Relaxed structures: Pnma MgB4(001) on C2/m MnPS3(001)

4 cells of MgB4(001) on 3 of MnPS3(001), with [120] along [010]; the film is strained by +3.3% and −4.5% in the plane and +1.8% along its normal. The learned potential PET-MAD placed the film on the substrate, for up to three pairs of terminations. DFT then relaxed up to 6 Å on each side of the interface, with the rest of the substrate held and the rest of the film rigid, and the same atoms of each slab alone.

The strained slab of Pnma MgB4(001) alone (192 B and 48 Mg atoms), relaxed in r2SCAN+rVV10:
240
Lattice="0 10.4383 0 -9.0411 5.2192 0 0 0 34.56" pbc="T T F"
Mg -1.186 1.035 6.732
Mg -5.706 3.645 6.732
B -1.297 3.707 6.689
B -5.818 6.317 6.689
Mg -3.446 7.559 6.732
Mg -7.966 10.169 6.732
B -3.558 10.231 6.689
B -8.078 12.841 6.689
B -2.734 4.538 6.973
B -7.254 7.147 6.973
B -0.474 8.452 6.973
B -4.994 11.062 6.973
B -2.675 2.864 7.281
B -1.256 5.323 7.282
B -7.196 5.474 7.281
B -0.415 6.779 7.281
B -5.776 7.932 7.282
B -4.935 9.388 7.281
B -3.516 11.847 7.281
B -8.036 14.456 7.281
B -3.626 4.048 8.384
B -2.756 5.555 8.381
B -8.147 6.657 8.384
B -1.366 7.962 8.384
B -7.276 8.165 8.381
B -0.496 9.469 8.381
B -5.887 10.572 8.384
B -5.016 12.079 8.381
B -3.449 2.34 8.943
Mg -0.621 3.321 8.863
B -7.97 4.949 8.943
Mg -5.141 5.931 8.863
B -1.189 6.254 8.943
B -5.71 8.864 8.943
Mg -2.881 9.844 8.863
Mg -7.401 12.455 8.863
B -0.458 0.614 9.042
B -4.979 3.223 9.042
B -2.719 7.138 9.042
B -7.239 9.747 9.042
B -2.708 1.913 10.432
B -7.229 4.523 10.432
B -0.448 5.827 10.432
B -4.969 8.437 10.432
B -1.169 1.022 10.563
B -5.69 3.632 10.563
Mg -2.875 4.64 10.632
Mg -7.396 7.25 10.632
B -3.43 7.546 10.564
Mg -0.615 8.555 10.632
B -7.95 10.156 10.564
Mg -5.135 11.164 10.632
B -1.371 2.748 11.124
B -0.502 4.252 11.127
B -5.891 5.357 11.124
B -5.023 6.861 11.127
B -3.631 9.272 11.124
B -2.763 10.776 11.127
B -8.152 11.882 11.124
B -7.283 13.386 11.127
B -0.426 1.599 12.143
B -4.947 4.209 12.143
B -3.563 6.627 12.145
B -2.686 8.123 12.143
B -8.083 9.236 12.145
B -1.302 10.541 12.145
B -7.207 10.733 12.143
B -5.823 13.151 12.145
Mg -3.434 2.356 12.642
Mg -7.955 4.965 12.642
Mg -1.174 6.27 12.642
Mg -5.694 8.88 12.642
B -0.643 3.317 12.694
B -5.163 5.927 12.694
B -2.903 9.841 12.694
B -7.423 12.451 12.694
B -3.618 5.046 12.838
B -8.138 7.655 12.838
B -1.357 8.96 12.838
B -5.878 11.57 12.838
B -1.357 3.741 14.196
B -5.878 6.35 14.196
B -3.617 10.265 14.196
B -8.138 12.874 14.196
B -2.902 4.622 14.339
B -7.423 7.232 14.339
B -0.642 8.536 14.339
B -5.163 11.146 14.339
Mg -1.178 1.047 14.392
Mg -5.699 3.657 14.392
Mg -3.438 7.571 14.392
Mg -7.959 10.181 14.392
B -2.685 2.906 14.893
B -1.299 5.321 14.888
B -7.206 5.515 14.893
B -0.425 6.82 14.893
B -5.819 7.931 14.888
B -4.946 9.43 14.893
B -3.559 11.845 14.888
B -8.079 14.454 14.888
B -3.636 4.063 15.904
B -2.759 5.562 15.908
B -8.156 6.673 15.904
B -1.375 7.978 15.904
B -7.28 8.171 15.908
B -0.499 9.476 15.908
B -5.896 10.587 15.904
B -5.019 12.086 15.908
Mg -0.614 3.316 16.402
Mg -5.135 5.926 16.402
Mg -2.875 9.84 16.402
Mg -7.395 12.45 16.402
B -3.42 2.346 16.458
B -7.94 4.956 16.458
B -1.159 6.261 16.458
B -5.68 8.87 16.458
B -0.444 0.617 16.599
B -4.964 3.227 16.599
B -2.704 7.141 16.599
B -7.225 9.751 16.599
B -2.704 1.921 17.959
B -7.225 4.53 17.959
B -0.444 5.835 17.959
B -4.965 8.445 17.959
B -1.158 1.042 18.1
B -5.679 3.652 18.1
B -3.419 7.566 18.1
B -7.939 10.175 18.1
Mg -2.88 4.618 18.155
Mg -7.401 7.227 18.155
Mg -0.62 8.532 18.155
Mg -5.14 11.142 18.155
B -0.499 4.256 18.647
B -5.02 6.866 18.647
B -2.76 10.78 18.647
B -7.28 13.39 18.647
B -1.374 2.758 18.652
B -5.895 5.368 18.652
B -3.635 9.282 18.652
B -8.155 11.892 18.652
B -0.426 1.599 19.667
B -4.947 4.209 19.667
B -3.563 6.627 19.669
B -2.686 8.123 19.667
B -8.083 9.236 19.669
B -1.302 10.541 19.669
B -7.207 10.733 19.667
B -5.823 13.151 19.669
Mg -3.434 2.356 20.165
B -0.643 3.317 20.218
Mg -7.955 4.965 20.165
B -5.163 5.927 20.218
Mg -1.174 6.27 20.165
Mg -5.694 8.88 20.165
B -2.903 9.841 20.218
B -7.423 12.451 20.218
B -3.618 5.046 20.362
B -8.138 7.655 20.362
B -1.357 8.96 20.362
B -5.878 11.57 20.362
B -1.357 3.741 21.72
B -5.878 6.35 21.72
B -3.617 10.265 21.72
B -8.138 12.874 21.72
Mg -1.178 1.047 21.915
Mg -5.699 3.657 21.915
B -2.902 4.622 21.863
B -7.423 7.232 21.863
Mg -3.438 7.571 21.915
B -0.642 8.536 21.863
Mg -7.959 10.181 21.915
B -5.163 11.146 21.863
B -2.685 2.906 22.416
B -1.299 5.321 22.412
B -7.206 5.515 22.416
B -0.425 6.82 22.416
B -5.819 7.931 22.412
B -4.946 9.43 22.416
B -3.559 11.845 22.412
B -8.079 14.454 22.412
B -3.627 4.055 23.442
B -2.761 5.556 23.441
B -8.147 6.664 23.442
B -1.366 7.969 23.442
B -7.282 8.165 23.441
B -0.501 9.47 23.441
B -5.887 10.579 23.442
B -5.021 12.079 23.441
Mg -0.625 3.335 23.924
Mg -5.145 5.945 23.924
Mg -2.885 9.859 23.924
Mg -7.406 12.469 23.924
B -3.412 2.32 23.993
B -7.933 4.929 23.993
B -1.152 6.234 23.993
B -5.673 8.844 23.993
B -0.432 0.602 24.155
B -4.953 3.212 24.155
B -2.693 7.126 24.155
B -7.213 9.736 24.155
B -2.711 1.915 25.519
B -7.231 4.524 25.519
B -0.451 5.829 25.519
B -4.971 8.439 25.519
B -1.163 1.022 25.639
B -5.684 3.632 25.639
B -3.423 7.546 25.639
B -7.944 10.155 25.639
Mg -2.896 4.631 25.686
Mg -7.416 7.24 25.686
Mg -0.635 8.545 25.686
Mg -5.156 11.155 25.686
B -1.374 2.743 26.2
B -0.5 4.261 26.2
B -5.894 5.352 26.2
B -5.021 6.87 26.2
B -3.634 9.267 26.2
B -2.761 10.785 26.2
B -8.155 11.876 26.2
B -7.281 13.394 26.2
B -0.429 1.574 27.289
B -4.949 4.183 27.289
B -3.535 6.636 27.291
B -2.689 8.098 27.289
B -8.056 9.245 27.291
B -1.275 10.55 27.291
B -7.209 10.707 27.289
B -5.795 13.16 27.291
B -0.468 3.229 27.57
B -4.989 5.838 27.57
B -2.728 9.753 27.57
B -7.249 12.362 27.57
Mg -3.465 2.356 27.809
Mg -7.985 4.966 27.809
Mg -1.204 6.271 27.809
Mg -5.725 8.88 27.809
B -3.522 4.993 27.864
B -8.042 7.603 27.864
B -1.262 8.908 27.864
B -5.782 11.517 27.864

The strained slab of Pnma MgB4(001) alone (192 B and 48 Mg atoms), relaxed in r2SCAN+rVV10:
240
Lattice="0 10.4383 0 -9.0411 5.2192 0 0 0 34.56" pbc="T T F"
B -0.678 1.391 6.704
B -5.199 4.001 6.704
B -3.753 6.502 6.702
B -2.939 7.915 6.704
B -8.274 9.111 6.702
B -1.493 10.416 6.702
B -7.459 10.525 6.704
B -6.013 13.026 6.702
Mg -3.641 2.161 6.772
Mg -8.161 4.771 6.772
Mg -1.381 6.075 6.772
Mg -5.901 8.685 6.772
B -3.748 4.831 6.963
B -8.268 7.441 6.963
B -1.488 8.745 6.963
B -6.008 11.355 6.963
B -0.694 3.068 7.254
B -5.214 5.677 7.254
B -2.954 9.591 7.254
B -7.474 12.201 7.254
B -1.64 3.616 8.55
B -6.161 6.225 8.55
B -3.901 10.139 8.55
B -8.421 12.749 8.55
B -3.155 4.488 8.651
B -7.676 7.097 8.651
B -0.895 8.402 8.651
B -5.415 11.012 8.651
Mg -1.514 0.931 8.812
Mg -6.035 3.54 8.812
Mg -3.775 7.455 8.812
Mg -8.295 10.064 8.812
B -3.004 2.783 9.223
B -1.604 5.212 9.222
B -7.524 5.393 9.223
B -0.744 6.697 9.223
B -6.125 7.822 9.222
B -5.264 9.307 9.223
B -3.864 11.736 9.222
B -8.385 14.346 9.222
B -3.923 3.926 10.231
B -3.053 5.435 10.233
B -8.444 6.536 10.231
B -1.663 7.84 10.231
B -7.573 8.044 10.233
B -0.793 9.349 10.233
B -6.183 10.45 10.231
B -5.313 11.959 10.233
B -3.721 2.204 10.806
Mg -0.925 3.201 10.755
B -8.242 4.814 10.806
Mg -5.446 5.811 10.755
B -1.461 6.119 10.806
B -5.982 8.729 10.806
Mg -3.185 9.725 10.755
Mg -7.706 12.335 10.755
B -0.729 0.479 10.96
B -5.25 3.089 10.96
B -2.99 7.003 10.96
B -7.51 9.613 10.96
B -3.005 1.784 12.319
B -7.525 4.393 12.319
B -0.745 5.698 12.319
B -5.265 8.307 12.319
B -1.459 0.905 12.46
B -5.979 3.515 12.46
Mg -3.18 4.481 12.514
Mg -7.701 7.09 12.514
B -3.719 7.429 12.46
Mg -0.92 8.395 12.514
B -8.239 10.038 12.46
Mg -5.441 11.005 12.514
B -1.675 2.621 13.011
B -0.8 4.119 13.007
B -6.195 5.231 13.011
B -5.32 6.729 13.007
B -3.935 9.145 13.011
B -3.06 10.643 13.007
B -8.455 11.755 13.011
B -7.58 13.253 13.007
B -0.727 1.462 14.027
B -5.247 4.072 14.027
B -3.863 6.49 14.029
B -2.987 7.986 14.027
B -8.384 9.099 14.029
B -1.603 10.404 14.029
B -7.507 10.596 14.027
B -6.123 13.014 14.029
Mg -3.735 2.218 14.525
Mg -8.255 4.828 14.525
Mg -1.474 6.133 14.525
Mg -5.995 8.742 14.525
B -0.943 3.18 14.578
B -5.463 5.79 14.578
B -3.203 9.704 14.578
B -7.724 12.314 14.578
B -3.918 4.909 14.721
B -8.438 7.518 14.721
B -1.658 8.823 14.721
B -6.178 11.432 14.721
B -1.657 3.604 16.079
B -6.178 6.213 16.079
B -3.918 10.128 16.079
B -8.438 12.737 16.079
B -3.203 4.485 16.222
B -7.723 7.095 16.222
B -0.942 8.399 16.222
B -5.463 11.009 16.222
Mg -1.478 0.91 16.275
Mg -5.999 3.52 16.275
Mg -3.739 7.434 16.275
Mg -8.259 10.044 16.275
B -2.986 2.768 16.776
B -1.599 5.184 16.772
B -7.506 5.378 16.776
B -0.726 6.683 16.776
B -6.12 7.793 16.772
B -5.246 9.293 16.776
B -3.859 11.708 16.772
B -8.38 14.317 16.772
B -3.936 3.926 17.787
B -3.06 5.425 17.792
B -8.457 6.536 17.787
B -1.676 7.841 17.787
B -7.58 8.034 17.792
B -0.799 9.339 17.792
B -6.196 10.45 17.787
B -5.32 11.948 17.792
B -3.72 2.209 18.341
Mg -0.915 3.179 18.285
B -8.241 4.819 18.341
Mg -5.435 5.789 18.285
B -1.46 6.123 18.341
B -5.98 8.733 18.341
Mg -3.175 9.703 18.285
Mg -7.696 12.313 18.285
B -0.744 0.48 18.482
B -5.265 3.09 18.482
B -3.004 7.004 18.482
B -7.525 9.614 18.482
B -3.005 1.784 19.843
B -7.525 4.393 19.843
B -0.745 5.698 19.843
B -5.265 8.307 19.843
B -1.459 0.905 19.983
B -5.979 3.515 19.983
Mg -3.18 4.481 20.038
Mg -7.701 7.09 20.038
B -3.719 7.429 19.983
Mg -0.92 8.395 20.038
B -8.239 10.038 19.983
Mg -5.441 11.005 20.038
B -1.675 2.621 20.535
B -0.8 4.119 20.531
B -6.195 5.231 20.535
B -5.32 6.729 20.531
B -3.935 9.145 20.535
B -3.06 10.643 20.531
B -8.455 11.755 20.535
B -7.58 13.253 20.531
B -0.727 1.462 21.55
B -5.247 4.072 21.55
B -3.863 6.49 21.552
B -2.987 7.986 21.55
B -8.384 9.099 21.552
B -1.603 10.404 21.552
B -7.507 10.596 21.55
B -6.123 13.014 21.552
Mg -3.735 2.218 22.049
Mg -8.255 4.828 22.049
Mg -1.474 6.133 22.049
Mg -5.995 8.742 22.049
B -0.943 3.18 22.101
B -5.463 5.79 22.101
B -3.203 9.704 22.101
B -7.724 12.314 22.101
B -3.918 4.909 22.245
B -8.438 7.518 22.245
B -1.658 8.823 22.245
B -6.178 11.432 22.245
B -1.678 3.61 23.588
B -6.198 6.22 23.588
B -3.938 10.134 23.588
B -8.459 12.743 23.588
Mg -1.46 0.875 23.829
Mg -5.981 3.484 23.829
B -3.211 4.496 23.764
B -7.732 7.106 23.764
Mg -3.72 7.399 23.829
B -0.951 8.41 23.764
Mg -8.241 10.008 23.829
B -5.472 11.02 23.764
B -2.995 2.761 24.321
B -1.599 5.177 24.32
B -7.515 5.37 24.321
B -0.735 6.675 24.321
B -6.119 7.786 24.32
B -5.255 9.285 24.321
B -3.859 11.701 24.32
B -8.38 14.31 24.32
B -3.917 3.906 25.352
B -3.052 5.404 25.355
B -8.438 6.516 25.352
B -1.657 7.821 25.352
B -7.573 8.013 25.355
B -0.792 9.318 25.355
B -6.177 10.43 25.352
B -5.313 11.928 25.355
Mg -0.924 3.173 25.741
Mg -5.445 5.783 25.741
Mg -3.185 9.697 25.741
Mg -7.705 12.307 25.741
B -3.736 2.192 25.912
B -8.257 4.802 25.912
B -1.476 6.106 25.912
B -5.996 8.716 25.912
B -0.737 0.46 26.069
B -5.258 3.069 26.069
B -2.998 6.984 26.069
B -7.518 9.593 26.069
B -1.564 0.94 27.455
B -3.029 1.79 27.45
B -6.084 3.549 27.455
B -7.55 4.399 27.45
B -0.769 5.704 27.45
B -3.824 7.464 27.455
B -5.289 8.314 27.45
B -8.345 10.073 27.455
Mg -3.288 4.529 27.684
Mg -7.809 7.139 27.684
Mg -1.028 8.444 27.684
Mg -5.549 11.053 27.684
B -1.609 2.647 27.933
B -0.805 4.045 27.932
B -6.129 5.256 27.933
B -5.325 6.655 27.932
B -3.869 9.171 27.933
B -3.065 10.569 27.932
B -8.39 11.78 27.933
B -7.586 13.178 27.932
